Relaxed surfaces of FeCo5Ga4 (P4/mmm)

Miller indices refer to the conventional cell with roughly a = 2.9 Å, c = 14.4 Å. A slab's termination, or an adsorbate's site, needn't be the most stable one. Unless it was free, the lattice is the bulk crystal's, which may come from another functional.

A (110) slab with Co10Ga10 beyond the crystal's formula (Co30Fe4Ga26, net moment 21.8 μB), relaxed in r2SCAN:
60
Lattice="4.0805 0 0 0 13.9817 0 0 0 24.3412" pbc="T T F"
Ga 2.04 2.811 6.945
Ga 2.04 11.171 6.945
Ga 2.04 5.599 6.997
Ga 2.04 8.382 6.997
Ga 2.04 0 7.06
Co 0 1.393 7.088
Co 0 4.195 7.09
Co 0 6.991 7.115
Co 0 9.787 7.09
Co 0 12.589 7.088
Fe 0 0 9.063
Ga 0 2.777 9.089
Ga 0 5.588 9.104
Ga 0 8.394 9.104
Ga 0 11.205 9.089
Co 2.04 1.376 9.15
Co 2.04 4.184 9.169
Co 2.04 6.991 9.179
Co 2.04 9.798 9.169
Co 2.04 12.606 9.15
Fe 2.04 0 11.147
Co 0 1.35 11.14
Co 0 12.632 11.14
Ga 2.04 2.767 11.169
Co 0 4.185 11.155
Ga 2.04 5.585 11.166
Co 0 6.991 11.156
Ga 2.04 8.396 11.166
Co 0 9.797 11.155
Ga 2.04 11.215 11.169
Fe 0 0 13.194
Co 2.04 1.35 13.201
Ga 0 2.767 13.172
Co 2.04 4.185 13.186
Ga 0 5.585 13.175
Co 2.04 6.991 13.185
Ga 0 8.396 13.175
Co 2.04 9.797 13.186
Ga 0 11.215 13.172
Co 2.04 12.632 13.201
Co 0 1.376 15.191
Co 0 4.184 15.173
Ga 2.04 5.588 15.237
Co 0 6.991 15.162
Ga 2.04 8.394 15.237
Co 0 9.798 15.173
Co 0 12.606 15.191
Fe 2.04 0 15.278
Ga 2.04 2.777 15.252
Ga 2.04 11.205 15.252
Co 2.04 6.991 17.226
Ga 0 0 17.281
Co 2.04 1.393 17.253
Co 2.04 4.195 17.251
Ga 0 5.599 17.344
Ga 0 8.382 17.344
Co 2.04 9.787 17.251
Co 2.04 12.589 17.253
Ga 0 2.811 17.396
Ga 0 11.171 17.396

A (110) slab with Co12Ga8 beyond the crystal's formula (Co32Fe4Ga24, net moment 26.9 μB), relaxed in r2SCAN:
60
Lattice="4.0805 0 0 0 13.9817 0 0 0 24.3412" pbc="T T F"
Ga 2.04 2.713 6.892
Ga 2.04 11.269 6.892
Ga 2.04 5.58 6.978
Ga 2.04 8.402 6.978
Co 0 1.32 7.134
Co 0 4.163 7.05
Co 0 6.991 7.093
Co 0 9.818 7.05
Co 0 12.662 7.134
Co 2.04 0 7.196
Fe 0 0 9.116
Co 2.04 1.362 9.137
Ga 0 2.799 9.095
Co 2.04 4.173 9.133
Ga 0 5.588 9.083
Ga 0 8.394 9.083
Co 2.04 9.809 9.133
Ga 0 11.183 9.095
Co 2.04 12.62 9.137
Co 2.04 6.991 9.158
Co 0 1.361 11.15
Co 0 12.621 11.15
Fe 2.04 0 11.16
Ga 2.04 2.788 11.164
Co 0 4.199 11.154
Ga 2.04 5.587 11.152
Co 0 6.991 11.152
Ga 2.04 8.395 11.152
Co 0 9.782 11.154
Ga 2.04 11.193 11.164
Fe 0 0 13.181
Co 2.04 1.361 13.191
Ga 0 2.788 13.178
Co 2.04 4.199 13.187
Ga 0 5.587 13.189
Co 2.04 6.991 13.19
Ga 0 8.395 13.189
Co 2.04 9.782 13.187
Ga 0 11.193 13.178
Co 2.04 12.621 13.191
Fe 2.04 0 15.225
Co 0 1.362 15.204
Ga 2.04 2.799 15.246
Co 0 4.173 15.208
Co 0 6.991 15.183
Co 0 9.809 15.208
Ga 2.04 11.183 15.246
Co 0 12.62 15.204
Ga 2.04 5.588 15.258
Ga 2.04 8.394 15.258
Co 0 0 17.145
Co 2.04 1.32 17.207
Co 2.04 6.991 17.248
Co 2.04 12.662 17.207
Co 2.04 4.163 17.291
Co 2.04 9.818 17.291
Ga 0 2.713 17.449
Ga 0 5.58 17.363
Ga 0 8.402 17.363
Ga 0 11.269 17.449

A (110) slab with Ga8 beyond the crystal's formula (Co25Fe5Ga28, net moment 24.5 μB), relaxed in r2SCAN:
58
Lattice="4.0805 0 0 0 13.9817 0 0 0 30.4618" pbc="T T F"
Ga 0 9.81 8.561
Ga 2.04 8.176 9.049
Ga 2.04 11.525 9.054
Ga 2.04 5.567 9.236
Ga 0 2.775 10.924
Co 2.04 4.187 11.144
Ga 0 8.345 11.126
Co 2.04 9.755 11.088
Ga 0 11.252 11.061
Fe 0 0.017 11.175
Co 2.04 1.397 11.206
Ga 0 5.559 11.181
Co 2.04 6.991 11.239
Co 2.04 12.637 11.189
Fe 2.04 0.023 13.185
Co 0 1.362 13.189
Ga 2.04 2.782 13.19
Co 0 4.15 13.198
Ga 2.04 5.563 13.208
Co 0 6.986 13.243
Ga 2.04 8.409 13.213
Co 0 9.796 13.171
Ga 2.04 11.196 13.162
Co 0 12.638 13.176
Fe 0 0 15.231
Co 2.04 1.354 15.245
Co 2.04 4.176 15.238
Ga 0 5.566 15.229
Co 2.04 6.991 15.231
Ga 0 8.416 15.233
Co 2.04 9.806 15.224
Ga 0 11.21 15.209
Co 2.04 12.628 15.216
Ga 0 2.771 15.253
Ga 2.04 5.572 17.249
Co 0 6.995 17.219
Co 0 1.344 17.286
Ga 2.04 2.786 17.3
Co 0 4.186 17.291
Ga 2.04 8.419 17.254
Co 0 9.831 17.264
Ga 2.04 11.2 17.272
Co 0 12.619 17.273
Fe 2.04 13.959 17.277
Co 2.04 6.99 19.222
Co 2.04 1.345 19.273
Ga 0 5.637 19.335
Ga 0 8.423 19.281
Co 2.04 9.794 19.318
Co 2.04 12.585 19.256
Fe 0 13.964 19.287
Ga 0 2.73 19.401
Co 2.04 4.227 19.374
Ga 0 11.207 19.538
Ga 2.04 8.415 21.226
Ga 2.04 2.456 21.408
Ga 2.04 5.806 21.413
Ga 0 4.172 21.9

A (110) slab with Ga10 beyond the crystal's formula (Co25Fe5Ga30, net moment 24.7 μB), relaxed in r2SCAN:
60
Lattice="4.0805 0 0 0 13.9817 0 0 0 30.4618" pbc="T T F"
Ga 0 6.991 8.568
Ga 2.04 5.333 9.023
Ga 2.04 8.649 9.023
Ga 2.04 2.688 9.19
Ga 2.04 11.294 9.19
Fe 0 0 11.12
Ga 0 2.754 11.105
Ga 0 5.556 11.113
Co 2.04 6.991 11.068
Ga 0 8.426 11.113
Ga 0 11.227 11.106
Co 2.04 1.377 11.185
Co 2.04 4.201 11.21
Co 2.04 9.78 11.21
Co 2.04 12.605 11.186
Fe 2.04 0 13.185
Co 0 1.341 13.175
Ga 2.04 2.771 13.202
Co 0 4.182 13.221
Ga 2.04 5.608 13.199
Co 0 6.991 13.174
Ga 2.04 8.374 13.199
Co 0 9.8 13.221
Ga 2.04 11.21 13.202
Co 0 12.641 13.175
Fe 0 0 15.231
Co 2.04 1.346 15.231
Ga 0 2.768 15.231
Co 2.04 4.184 15.231
Ga 0 5.598 15.231
Co 2.04 6.991 15.231
Ga 0 8.383 15.231
Co 2.04 9.798 15.231
Ga 0 11.213 15.231
Co 2.04 12.636 15.231
Co 0 4.182 17.241
Co 0 9.8 17.241
Fe 2.04 0 17.277
Co 0 1.341 17.287
Ga 2.04 2.771 17.26
Ga 2.04 5.608 17.263
Co 0 6.991 17.287
Ga 2.04 8.374 17.263
Ga 2.04 11.21 17.26
Co 0 12.641 17.287
Fe 0 0 19.342
Co 2.04 1.377 19.276
Co 2.04 4.201 19.252
Ga 0 5.556 19.349
Ga 0 8.426 19.349
Co 2.04 9.78 19.252
Co 2.04 12.605 19.276
Ga 0 2.754 19.356
Co 2.04 6.991 19.394
Ga 0 11.227 19.356
Ga 2.04 2.688 21.272
Ga 2.04 11.294 21.272
Ga 2.04 5.333 21.439
Ga 2.04 8.648 21.439
Ga 0 6.991 21.894

A (110) slab with Co3FeGa12 beyond the crystal's formula (Co23Fe5Ga28, net moment 23 μB), relaxed in r2SCAN:
56
Lattice="4.0805 0 0 0 13.9817 0 0 0 26.3814" pbc="T T F"
Ga 0 2.854 7.109
Ga 0 5.548 7.138
Ga 0 8.266 7.106
Ga 0 12.689 8.62
Ga 2.04 11.162 8.92
Co 0 9.741 9.021
Fe 2.04 0.083 9.143
Co 0 1.36 9.077
Ga 2.04 2.781 9.08
Ga 2.04 5.563 9.128
Ga 2.04 8.365 9.084
Co 0 4.22 9.191
Co 0 6.922 9.165
Ga 0 8.409 11.129
Co 2.04 9.83 11.086
Ga 0 11.214 11.09
Co 2.04 12.637 11.125
Fe 0 13.971 11.134
Co 2.04 1.362 11.155
Ga 0 2.771 11.169
Co 2.04 4.188 11.208
Ga 0 5.579 11.227
Co 2.04 6.985 11.182
Co 0 9.811 13.146
Fe 2.04 0 13.191
Co 0 1.35 13.2
Ga 2.04 2.781 13.22
Co 0 4.171 13.235
Ga 2.04 5.576 13.231
Co 0 6.991 13.191
Ga 2.04 8.406 13.151
Ga 2.04 11.201 13.161
Co 0 12.632 13.181
Fe 0 0.011 15.248
Co 2.04 6.997 15.2
Ga 0 8.402 15.155
Co 2.04 9.794 15.174
Ga 0 11.21 15.213
Co 2.04 12.619 15.226
Co 2.04 1.345 15.256
Ga 0 2.767 15.292
Co 2.04 4.152 15.296
Ga 0 5.573 15.252
Co 0 7.059 17.217
Co 0 9.762 17.191
Fe 2.04 13.899 17.238
Ga 2.04 5.616 17.298
Ga 2.04 8.419 17.254
Ga 2.04 11.201 17.302
Co 0 12.621 17.304
Co 0 4.24 17.36
Ga 2.04 2.82 17.461
Ga 0 1.293 17.761
Ga 0 8.433 19.244
Ga 0 5.716 19.275
Ga 0 11.127 19.272
